Relaxed structures from a DFT study of these cases:
- N on O's site with added F near the interface of amorphous Al2O3 on amorphous InGaZnO4
- N on O's site near the interface of amorphous Al2O3 on amorphous InGaZnO4

They can include metastable forms and reference structures, such as a clean host or a free molecule. Learned potentials proposed many of the starting structures, and made any amorphous part.

A periodic cell (Al52FGa20In20NO157Zn20, charge +2), relaxed in r2SCAN:
271
Lattice="11 0 0 0 11 0 0 0 25.6374" pbc="T T T"
O 7.567 9.49 0.217
Ga 8.308 3.769 0.328
O 0.274 9.921 0.254
In 2.583 3.95 0.509
Zn 6.997 0.274 0.715
Zn 3.568 0.529 0.693
O 5.697 7.197 0.676
In 9.398 9.087 1.041
Ga 5.698 5.308 1.079
O 8.97 5.335 1.142
In 3.574 7.51 1.096
O 5.85 3.244 1.173
In 10.945 6.152 1.208
O 1.389 7.724 1.171
O 3.843 5.38 1.363
O 9.096 2.664 1.612
Zn 10.995 2.905 1.645
O 3.308 9.834 1.647
O 3.105 2.195 1.663
O 0.428 0.979 1.75
Zn 1.432 9.643 1.863
O 0.927 4.476 2.209
O 5.791 0.292 2.369
O 8.73 10.659 2.387
Ga 5.722 2.131 2.555
O 9.589 7.58 2.562
O 6.37 5.572 2.878
Ga 10.306 0.334 3.029
Zn 8.423 5.838 2.986
O 4.253 7.703 3.113
Ga 2.805 2.033 3.448
Zn 8.793 2.922 3.485
O 0.321 9.752 3.501
In 4.217 9.89 3.531
O 0.941 6.712 3.742
O 7.099 2.137 3.802
O 4.549 2.724 3.89
Zn 4.907 4.733 3.925
Ga 1.273 4.876 4.005
Ga 10.656 8.016 4.014
In 7.309 10.925 4.064
Zn 2.773 7.133 4.206
O 2.901 0.41 4.275
O 9.328 4.551 4.306
In 5.993 7.328 4.292
O 10.049 1.487 4.439
O 1.602 3.013 4.383
O 5.963 9.399 4.509
O 3.141 5.218 4.594
O 7.893 6.889 4.99
Zn 1.52 10.236 5.009
O 2.838 8.836 5.104
Ga 5.726 2.468 5.444
O 8.712 10 5.357
O 6.116 4.289 5.517
Zn 0.068 2.944 5.629
O 10.605 8.118 5.838
O 6.605 0.94 5.902
O 0.793 4.878 5.947
In 8.216 4.991 5.991
O 5.036 6.834 6.139
In 9.679 0.517 6.346
In 2.759 4.044 6.383
O 4.165 2.356 6.581
In 8.587 8.221 6.56
O 0.7 10.73 6.701
Zn 0.151 6.466 6.781
In 3.747 8.235 6.874
Zn 2.76 0.927 6.952
O 9.727 2.565 7.025
O 1.496 2.466 7.137
O 4.101 10.377 7.227
Zn 5.576 5.329 7.312
O 9.26 6.293 7.452
O 1.657 7.612 7.602
In 6.266 10.831 7.566
O 6.97 8.861 7.738
O 7.346 4.33 7.8
Ga 0.703 9.214 7.772
O 8.393 0.364 8.023
O 3.938 4.488 8.088
In 8.066 2.475 8.47
Ga 4.37 2.661 8.536
O 6.033 1.787 8.639
O 10.037 8.977 8.614
In 0.24 2.982 8.722
O 4.063 8.296 8.972
O 3.247 1.137 9.073
Zn 8.313 5.425 9.135
Ga 3.733 10.206 9.095
O 5.87 6.082 9.22
O 1.826 9.771 9.245
In 6.166 8.118 9.475
O 9.446 3.729 9.574
Zn 2.147 7.586 9.575
O 10.786 1.211 9.85
In 9.315 10.722 9.799
O 5.516 10.297 9.866
O 1.627 3.78 10.046
Zn 1.546 0.49 10.096
Ga 9.911 7.815 10.145
Ga 4.594 5.235 10.24
O 8.183 7.097 10.24
O 0.407 6.833 10.347
O 4.532 3.353 10.371
O 8.041 1.233 10.539
Zn 6.106 1.256 10.525
O 3.127 6.355 10.721
Ga 2.884 2.929 11.184
O 9.762 9.309 11.286
N 7.869 4.116 11.369
In 9.461 2.408 11.511
In 1.144 5.25 11.57
O 2.197 1.311 11.697
O 3.212 9.211 11.732
Zn 4.819 10.26 11.889
O 5.347 5.901 11.976
Zn 7.225 6.73 11.982
Ga 4.128 7.451 11.962
O 5.237 1.086 12.212
O 5.784 8.499 12.15
O 10.7 3.789 12.295
O 7.901 4.795 12.426
O 2.808 4.168 12.511
O 10.214 0.937 12.864
Ga 1.042 1.182 13.113
Ga 9.8 8.992 13.108
O 8.215 7.903 13.272
Zn 4.19 5.013 13.439
O 0.537 8.269 13.416
Ga 2.28 9.075 13.353
O 3.234 7.285 13.531
O 0.662 5.579 13.64
Ga 6.153 1.354 13.73
O 7.806 2.154 13.817
F 5.948 3.793 13.888
Ga 6.64 8.661 13.892
O 1.616 10.71 13.985
Al 0.05 3.991 14.059
Al 7.774 3.945 14.197
O 1.01 2.525 14.312
O 6.422 10.45 14.276
Al 0.675 6.966 14.632
O 9.523 9.927 14.645
In 9.4 1.03 14.875
O 9.44 3.815 14.865
O 7.452 5.543 15.016
O 3.185 9.206 15.102
O 4.186 5.691 15.313
O 5.765 7.672 15.277
Al 3.662 7.5 15.356
O 5.429 1.504 15.464
O 10.225 7.217 15.582
Al 2.046 10.407 15.735
O 3.093 3.426 15.822
O 1.995 6.765 15.752
Al 5.855 5.769 15.874
Al 6.271 0.015 15.989
Al 8.666 6.486 16.027
Al 1.428 2.522 16.083
O 0.67 4.266 16.078
Al 2.428 5.048 16.11
Al 9.879 8.954 16.095
O 2.292 1.016 16.321
O 7.961 0.315 16.366
Al 4.613 2.796 16.434
O 8.226 8.232 16.385
O 0.518 9.646 16.397
O 10.575 1.893 16.478
Al 9.866 3.599 16.706
O 5.803 4.121 16.71
O 5.548 9.729 16.887
Al 6.571 8.229 17.002
O 8.951 5.164 17.188
O 8.114 2.837 17.261
O 3.969 7.631 17.316
O 6.675 6.398 17.395
Al 7.309 4.351 17.638
O 2.756 10.155 17.669
Al 7.981 1.212 17.884
O 2.543 5.205 17.873
Al 4.19 9.269 17.903
O 4.32 1.98 17.951
O 1.566 2.599 18.079
Al 1.003 9.591 18.118
Al 2.663 1.075 18.167
Al 2.746 6.862 18.381
O 10.349 3.526 18.527
O 6.504 0.56 18.62
O 1.406 7.96 18.598
O 10.211 9.11 18.584
Al 10.941 1.812 18.715
Al 1.188 4.314 18.692
O 6.799 8.499 18.765
O 0.922 0.223 18.853
O 9.384 0.857 18.855
O 0.15 5.759 18.907
Al 7.244 6.785 19.206
O 7.496 4.756 19.348
Al 9.492 5.057 19.256
Al 10.725 7.447 19.312
O 8.979 6.838 19.369
Al 5.142 1.529 19.491
O 4.572 9.332 19.663
Al 9.504 10.307 19.7
Al 6.402 9.962 19.833
O 3.379 0.884 19.888
O 3.483 6.736 19.982
O 1.904 4.256 20.383
O 5.972 6.39 20.382
O 0.495 1.928 20.487
O 6.023 2.807 20.471
O 8.011 10.202 20.542
Al 1.003 0.205 20.758
Al 6.17 4.624 20.821
Al 4.867 7.76 20.789
O 5.601 0.357 20.878
O 2.095 9.768 20.871
O 9.807 4.707 20.975
O 0.137 7.48 21.035
Al 3.785 10.478 20.974
Al 2.976 5.484 21.108
O 10.478 10.369 21.116
Al 1.329 3.015 21.525
O 6.228 8.787 21.48
O 4.405 4.574 21.66
Al 6.625 1.661 21.847
Al 1.686 8.184 21.808
Al 0.086 5.791 21.858
O 3.632 8.255 22.038
O 1.854 6.293 22.202
Al 7.612 9.627 22.172
O 8.289 2.35 22.276
O 7.211 4.863 22.322
Al 8.893 4.205 22.42
O 2.721 2.459 22.525
O 1.024 0.477 22.567
O 0.472 3.999 22.677
O 3.898 10.948 22.775
Al 4.166 3.377 22.944
Al 10.63 10.25 22.907
O 6.997 0.11 23.031
O 9.082 9.088 23.019
O 5.632 2.407 23.147
O 9.798 5.945 23.117
Al 2.498 0.859 23.335
O 0.786 8.866 23.305
O 5.037 6.443 23.62
Al 6.596 5.769 23.725
Al 4.149 7.909 23.667
Al 9.288 7.468 23.786
Al 5.368 10.833 23.778
Al 8.728 1.738 23.899
O 10.02 0.547 24.212
O 9.335 3.554 24.235
O 7.588 7.177 24.212
O 5.357 9.127 24.273
Al 0.118 3.957 24.366
O 4.076 3.489 24.708
O 2.833 8.046 24.799
O 2.168 0.53 24.991
Al 5.728 2.646 25.035
Al 1.049 8.395 25.04
O 6.716 4.626 25.115
O 7.518 1.965 25.201
Al 6.556 8.226 25.217
O 5.215 0.819 25.26
O 1.004 5.172 25.256
O 10.276 7.662 25.254
O 0.622 2.592 25.364
Al 0.463 0.754 25.514

A periodic cell (Al52FGa20In20NO157Zn20, charge +1, net moment 1 μB), relaxed in r2SCAN:
271
Lattice="11 0 0 0 11 0 0 0 25.6374" pbc="T T T"
O 7.574 9.483 0.207
O 0.28 9.918 0.24
Ga 8.293 3.764 0.354
In 2.568 3.936 0.512
Zn 7.018 0.266 0.738
Zn 3.577 0.525 0.696
O 5.702 7.183 0.674
In 9.403 9.081 1.042
Ga 5.688 5.295 1.094
In 3.572 7.5 1.082
O 5.862 3.224 1.188
O 8.965 5.324 1.173
In 10.944 6.148 1.226
O 1.388 7.721 1.159
O 3.832 5.375 1.33
O 9.072 2.655 1.639
O 3.326 9.808 1.609
O 0.412 0.974 1.74
O 3.114 2.19 1.662
Zn 10.971 2.895 1.657
Zn 1.449 9.645 1.849
O 0.93 4.455 2.204
O 5.796 0.278 2.365
O 8.725 10.646 2.384
O 9.619 7.571 2.549
Ga 5.735 2.111 2.577
O 6.364 5.534 2.883
Ga 10.307 0.311 3.03
Zn 8.435 5.819 3.038
O 4.262 7.677 3.094
Ga 2.82 2.012 3.447
Zn 8.786 2.894 3.526
O 0.346 9.747 3.479
In 4.226 9.86 3.504
O 0.965 6.688 3.717
O 7.1 2.083 3.844
O 4.562 2.686 3.916
Zn 4.948 4.692 3.983
Ga 1.298 4.852 4.002
Ga 10.692 8.009 3.995
In 7.311 10.901 4.11
O 2.894 0.364 4.209
Zn 2.798 7.099 4.206
O 9.342 4.512 4.343
In 6.005 7.301 4.281
O 10.058 1.462 4.435
O 1.611 2.987 4.375
O 5.971 9.367 4.476
O 3.164 5.182 4.59
O 7.917 6.86 4.939
Zn 1.538 10.211 5.016
O 2.861 8.813 5.081
O 8.753 9.987 5.338
Ga 5.743 2.415 5.489
O 6.15 4.236 5.546
Zn 0.062 2.941 5.606
O 10.654 8.144 5.805
O 0.821 4.863 5.934
O 6.614 0.895 5.991
In 8.277 5.003 6.062
O 5.046 6.788 6.118
In 9.7 0.49 6.361
In 2.774 4.004 6.388
In 8.614 8.209 6.542
O 4.175 2.306 6.606
O 0.729 10.719 6.708
Zn 0.17 6.467 6.751
In 3.783 8.225 6.852
Zn 2.752 0.888 7.024
O 9.727 2.542 6.988
O 1.499 2.441 7.125
O 4.087 10.351 7.245
Zn 5.579 5.278 7.307
O 9.309 6.334 7.391
O 1.666 7.601 7.572
O 6.976 8.844 7.687
In 6.278 10.861 7.738
O 7.365 4.326 7.832
Ga 0.708 9.196 7.777
O 8.429 0.343 8.058
O 3.941 4.442 8.092
In 8.096 2.446 8.449
Ga 4.399 2.62 8.563
O 10.033 8.973 8.598
In 0.258 2.968 8.701
O 6.076 1.848 8.789
O 4.057 8.205 8.943
O 3.268 1.104 9.097
Ga 3.741 10.121 9.111
O 5.859 6.035 9.224
O 1.834 9.73 9.258
In 6.207 8.072 9.435
Zn 7.953 5.2 9.502
Zn 2.143 7.54 9.534
O 9.48 3.656 9.569
O 10.837 1.171 9.833
O 5.558 10.167 9.768
In 9.304 10.725 9.859
O 1.636 3.777 10.044
Zn 1.589 0.451 10.12
Ga 9.871 7.753 10.069
Ga 4.576 5.269 10.293
O 0.397 6.821 10.312
O 8.146 7.06 10.259
O 4.527 3.383 10.41
O 8.087 1.278 10.608
O 3.12 6.39 10.76
Zn 6.327 2.257 10.905
Ga 2.867 2.93 11.198
N 7.359 4.061 11.185
O 9.735 9.244 11.258
In 9.587 2.435 11.417
In 1.157 5.277 11.554
O 2.195 1.318 11.715
O 3.314 9.325 11.722
Zn 5.029 10.376 11.704
O 5.342 5.962 11.999
Ga 4.17 7.548 11.957
Zn 7.312 6.609 12.073
O 5.831 8.558 12.138
O 5.314 1.189 12.185
O 10.709 3.832 12.281
O 7.831 4.651 12.354
O 2.811 4.187 12.507
O 10.228 0.969 12.851
Ga 1.045 1.205 13.131
Ga 9.81 8.963 13.075
O 8.227 7.869 13.313
Ga 2.343 9.15 13.326
Zn 4.202 5.031 13.422
O 0.577 8.312 13.379
O 3.248 7.365 13.516
O 0.692 5.598 13.629
Ga 6.119 1.345 13.772
O 7.772 2.143 13.859
F 5.862 3.754 13.918
Ga 6.635 8.672 13.866
Al 0.032 4.025 14.045
O 1.617 10.736 14.001
Al 7.733 3.956 14.076
O 1.01 2.568 14.305
O 6.425 10.454 14.3
Al 0.708 7.006 14.585
O 9.514 9.935 14.594
In 9.37 1.042 14.842
O 9.411 3.867 14.821
O 7.414 5.543 14.97
O 3.187 9.24 15.126
O 4.166 5.711 15.295
Al 3.663 7.529 15.346
O 5.758 7.685 15.272
O 5.406 1.486 15.509
O 10.23 7.232 15.506
O 1.993 6.793 15.74
Al 2.026 10.418 15.747
O 3.075 3.438 15.834
Al 5.837 5.773 15.857
Al 8.675 6.475 15.932
Al 6.276 0.011 16.011
Al 9.864 8.957 16.031
Al 1.404 2.543 16.078
O 0.65 4.288 16.08
Al 2.414 5.069 16.094
O 2.257 1.03 16.333
O 7.973 0.301 16.379
O 10.547 1.917 16.443
Al 4.596 2.805 16.442
O 8.233 8.211 16.37
O 0.485 9.656 16.403
Al 9.836 3.618 16.672
O 5.777 4.134 16.712
O 5.548 9.724 16.9
Al 6.574 8.221 16.99
O 8.932 5.19 17.148
O 8.097 2.853 17.251
O 3.954 7.64 17.313
O 6.64 6.397 17.394
Al 7.296 4.375 17.612
O 2.735 10.167 17.679
Al 7.977 1.23 17.876
O 2.523 5.221 17.862
Al 4.173 9.277 17.891
O 4.292 2 17.966
O 1.54 2.613 18.084
Al 0.975 9.6 18.127
Al 2.639 1.089 18.173
Al 2.732 6.874 18.373
O 10.323 3.542 18.511
O 6.494 0.575 18.609
O 1.391 7.966 18.598
O 10.209 9.123 18.632
Al 10.924 1.835 18.728
Al 1.169 4.331 18.678
O 6.805 8.502 18.759
O 0.903 0.237 18.859
O 9.371 0.882 18.865
O 0.133 5.769 18.911
Al 7.234 6.786 19.192
O 7.492 4.759 19.333
Al 9.477 5.061 19.258
Al 10.707 7.457 19.321
O 8.966 6.838 19.383
Al 5.13 1.536 19.49
O 4.565 9.336 19.654
Al 9.496 10.331 19.712
Al 6.396 9.966 19.82
O 3.359 0.889 19.897
O 3.475 6.741 19.973
O 1.891 4.266 20.376
O 5.965 6.39 20.374
O 0.483 1.941 20.497
O 6.02 2.809 20.473
O 7.998 10.219 20.541
Al 0.998 0.216 20.763
Al 6.167 4.627 20.815
Al 4.862 7.763 20.776
O 5.59 0.359 20.869
O 2.083 9.77 20.871
O 9.801 4.702 20.975
O 0.129 7.481 21.043
Al 3.777 10.479 20.972
Al 2.971 5.487 21.099
O 10.464 10.395 21.131
Al 1.328 3.026 21.525
O 6.223 8.786 21.471
O 4.398 4.574 21.654
Al 6.619 1.659 21.848
Al 1.679 8.186 21.807
Al 0.082 5.79 21.856
O 3.631 8.258 22.03
O 1.852 6.295 22.198
Al 7.604 9.628 22.166
O 8.285 2.35 22.281
O 7.204 4.863 22.32
Al 8.887 4.207 22.422
O 2.721 2.466 22.523
O 1.029 0.481 22.572
O 0.471 4.005 22.682
O 3.897 10.947 22.776
Al 4.167 3.382 22.947
Al 10.626 10.256 22.914
O 6.984 0.106 23.024
O 9.073 9.087 23.016
O 5.633 2.412 23.148
O 9.79 5.944 23.112
Al 2.502 0.867 23.337
O 0.78 8.867 23.302
O 5.031 6.431 23.612
Al 6.589 5.759 23.732
Al 4.148 7.9 23.658
Al 9.282 7.468 23.783
Al 5.365 10.823 23.782
Al 8.73 1.749 23.906
O 10.018 0.551 24.212
O 9.328 3.559 24.24
O 7.583 7.168 24.21
O 5.356 9.115 24.27
Al 0.109 3.963 24.371
O 4.072 3.477 24.712
O 2.827 8.034 24.782
O 2.171 0.544 24.994
Al 5.727 2.636 25.043
Al 1.045 8.385 25.035
O 6.708 4.615 25.121
O 7.52 1.957 25.206
O 10.27 7.657 25.248
Al 6.556 8.219 25.22
O 5.218 0.812 25.258
O 0.992 5.178 25.259
O 0.612 2.596 25.367
Al 0.464 0.755 25.515

A periodic cell (Al52FGa20In20NO157Zn20, charge +4), relaxed in r2SCAN:
271
Lattice="11 0 0 0 11 0 0 0 25.6374" pbc="T T T"
Ga 8.31 3.775 0.32
O 7.523 9.517 0.257
O 0.264 9.96 0.278
In 2.558 3.968 0.457
Zn 6.989 0.32 0.737
Zn 3.561 0.548 0.69
O 5.649 7.223 0.667
Ga 5.762 5.343 1.006
In 9.375 9.16 1.03
O 5.869 3.287 1.143
O 8.921 5.37 1.135
In 3.542 7.522 1.108
In 10.895 6.2 1.167
O 1.374 7.754 1.21
O 3.874 5.332 1.449
O 9.126 2.7 1.621
O 3.148 2.241 1.661
Zn 0.022 2.977 1.671
O 3.261 9.894 1.697
O 0.435 1.037 1.78
Zn 1.383 9.673 1.895
O 0.899 4.6 2.188
O 5.75 0.373 2.418
O 8.685 10.768 2.372
Ga 5.632 2.219 2.542
O 9.555 7.664 2.549
O 6.317 5.593 2.85
Ga 10.251 0.452 3.031
Zn 8.387 5.928 2.954
O 4.151 7.678 3.132
Ga 2.75 2.142 3.425
Zn 4.459 4.871 3.369
Zn 8.783 3.031 3.465
O 0.257 9.845 3.526
In 4.193 9.901 3.534
O 7.045 2.317 3.767
O 4.494 2.903 3.877
O 0.812 6.764 3.887
Ga 1.049 4.899 4.039
Ga 10.559 8.113 4.039
In 7.247 10.985 4.028
O 1.385 3.014 4.218
Zn 2.646 7.195 4.248
In 5.938 7.285 4.247
O 9.427 4.644 4.258
O 2.931 0.54 4.363
O 9.953 1.56 4.505
O 5.932 9.399 4.495
O 2.981 5.25 4.572
O 7.885 6.957 4.906
Zn 1.453 10.323 5.011
O 2.796 8.948 5.084
Ga 5.886 2.699 5.34
O 8.648 10.011 5.282
O 6.258 4.485 5.608
Zn 0.144 2.862 5.769
O 6.665 1.065 5.851
In 8.282 5.076 5.928
O 10.564 8.202 5.889
O 0.74 4.822 6.032
O 4.909 6.902 6.06
In 9.654 0.468 6.314
Zn 3.201 1.023 6.301
In 2.798 4.174 6.388
O 4.387 2.573 6.544
In 8.488 8.29 6.498
Zn 0.117 6.484 6.74
O 0.603 10.728 6.698
O 1.8 2.327 6.835
In 3.725 8.341 6.845
Zn 5.502 5.429 7.172
O 4.139 10.513 7.155
O 10.121 2.304 7.446
O 9.169 6.434 7.393
O 1.658 7.597 7.548
In 6.28 10.885 7.467
O 6.88 8.893 7.723
Ga 0.644 9.168 7.67
O 7.72 4.227 7.807
O 8.384 0.271 7.993
O 3.966 4.569 8.134
In 8.194 2.388 8.458
Ga 4.469 2.685 8.483
O 6.118 1.781 8.62
O 10.05 8.911 8.634
In 1.005 2.074 8.711
Zn 7.954 5.838 8.868
O 4.021 8.43 8.918
Ga 3.635 10.418 8.985
O 3.205 1.334 9.115
O 5.927 6.164 9.075
O 1.802 9.801 9.134
Zn 2.167 7.607 9.514
In 6.062 8.28 9.526
In 9.346 10.621 9.723
O 5.392 10.414 9.861
O 1.644 3.589 9.986
O 10.959 0.904 10.125
Ga 4.626 5.22 10.086
O 8.138 7.27 10.236
Ga 9.951 7.78 10.18
O 4.65 3.353 10.317
O 0.437 6.763 10.327
O 8.195 1.327 10.444
O 8.346 4.313 10.416
Zn 6.169 1.262 10.507
O 3.204 6.369 10.624
Zn 1.511 10.7 10.822
Ga 2.984 2.786 11.074
O 9.894 9.312 11.305
In 1.181 5.116 11.48
N 8.314 3.898 11.566
In 9.715 2.002 11.69
O 2.894 9.425 11.699
O 2.27 1.233 11.769
Zn 4.607 10.331 11.832
O 5.436 5.846 11.888
Ga 4.181 7.306 11.947
Zn 7.287 6.659 11.951
O 5.614 8.561 12.058
O 5.301 1.084 12.188
O 10.723 3.651 12.247
O 2.884 4.107 12.368
O 8.013 4.736 12.48
O 10.395 0.709 13.075
Ga 9.8 8.988 13.14
O 8.143 7.941 13.177
Ga 1.233 1.167 13.272
Zn 4.242 4.835 13.419
O 0.525 8.245 13.435
Ga 2.274 9.031 13.428
O 0.631 5.53 13.527
O 3.25 7.331 13.467
Ga 6.179 1.31 13.741
O 7.871 2.065 13.815
F 5.974 3.684 13.843
Ga 6.564 8.654 13.835
Al 0.054 3.963 14.056
O 1.684 10.666 14.101
Al 7.787 3.877 14.215
O 1.084 2.566 14.338
O 6.406 10.425 14.278
Al 0.658 6.887 14.581
O 9.48 9.834 14.709
O 9.457 3.778 14.855
In 9.412 0.924 14.997
O 7.452 5.49 14.998
O 3.22 9.148 15.146
O 4.222 5.649 15.22
O 5.771 7.647 15.244
Al 3.692 7.449 15.345
O 5.435 1.477 15.468
O 10.225 7.134 15.554
O 2.014 6.702 15.658
O 3.108 3.41 15.838
Al 2.1 10.349 15.834
Al 5.865 5.737 15.864
Al 8.661 6.43 16.03
Al 6.252 10.979 16.002
Al 1.444 2.51 16.13
O 0.666 4.26 16.068
Al 2.416 5.018 16.117
Al 9.912 8.863 16.137
O 7.937 0.264 16.407
O 2.303 0.995 16.354
O 8.255 8.162 16.42
O 0.533 9.592 16.429
O 10.598 1.876 16.489
Al 4.618 2.762 16.457
Al 9.87 3.575 16.715
O 5.807 4.091 16.698
O 5.545 9.68 16.886
Al 6.596 8.203 17.005
O 8.111 2.794 17.25
O 8.941 5.12 17.187
O 3.961 7.575 17.31
O 6.665 6.372 17.383
Al 7.306 4.308 17.643
O 2.764 10.114 17.686
Al 7.96 1.183 17.916
O 2.529 5.193 17.871
Al 4.199 9.213 17.913
O 4.317 1.961 17.974
O 1.567 2.594 18.091
Al 2.662 1.06 18.201
Al 1.002 9.562 18.16
Al 2.751 6.835 18.409
O 10.341 3.505 18.534
O 6.482 0.53 18.637
O 1.405 7.925 18.617
O 10.212 9.085 18.605
Al 10.937 1.797 18.734
Al 1.187 4.301 18.718
O 6.799 8.477 18.769
O 0.93 0.212 18.858
O 9.383 0.835 18.858
O 0.143 5.735 18.926
Al 7.239 6.764 19.206
O 7.489 4.726 19.348
Al 9.485 5.033 19.272
Al 10.715 7.421 19.331
O 8.972 6.81 19.367
Al 5.13 1.502 19.518
O 4.571 9.304 19.673
Al 9.498 10.287 19.714
Al 6.396 9.938 19.846
O 3.371 0.857 19.914
O 3.488 6.722 20.003
O 1.911 4.247 20.397
O 5.972 6.374 20.383
O 0.496 1.923 20.494
O 6.015 2.788 20.483
O 8.004 10.192 20.552
Al 1.002 0.201 20.768
Al 6.164 4.609 20.818
Al 4.872 7.743 20.807
O 5.596 0.333 20.903
O 2.075 9.753 20.871
O 9.799 4.702 20.993
Al 3.775 10.439 20.998
Al 2.973 5.477 21.129
O 0.116 7.473 21.056
O 10.473 10.372 21.127
Al 1.327 3.009 21.536
O 6.232 8.768 21.499
O 4.409 4.572 21.67
Al 1.67 8.181 21.816
Al 6.622 1.649 21.854
Al 0.079 5.787 21.876
O 3.628 8.281 22.042
O 1.852 6.3 22.213
Al 7.609 9.628 22.185
O 8.281 2.351 22.286
O 7.206 4.865 22.315
Al 8.877 4.194 22.424
O 2.717 2.461 22.542
O 1.019 0.481 22.576
O 0.477 4.006 22.68
O 3.886 10.947 22.795
Al 4.165 3.374 22.941
Al 10.627 10.261 22.916
O 9.082 9.107 23.04
O 7.004 0.115 23.051
O 9.8 5.946 23.148
O 5.621 2.39 23.159
Al 2.49 0.862 23.343
O 0.785 8.879 23.32
O 5.031 6.472 23.622
Al 6.595 5.804 23.69
Al 4.138 7.936 23.673
Al 9.287 7.482 23.79
Al 5.364 10.857 23.786
Al 8.721 1.74 23.905
O 10.025 0.571 24.237
O 9.336 3.557 24.243
O 7.58 7.208 24.215
O 5.337 9.154 24.287
Al 0.108 3.995 24.362
O 4.085 3.53 24.706
O 2.824 8.057 24.825
O 2.157 0.56 25.007
Al 5.728 2.659 25.026
O 6.73 4.661 25.081
Al 1.041 8.429 25.053
O 7.519 1.987 25.214
O 1.005 5.221 25.235
Al 6.537 8.252 25.216
O 5.214 0.837 25.283
O 10.266 7.702 25.266
O 0.645 2.647 25.385
Al 0.456 0.8 25.529
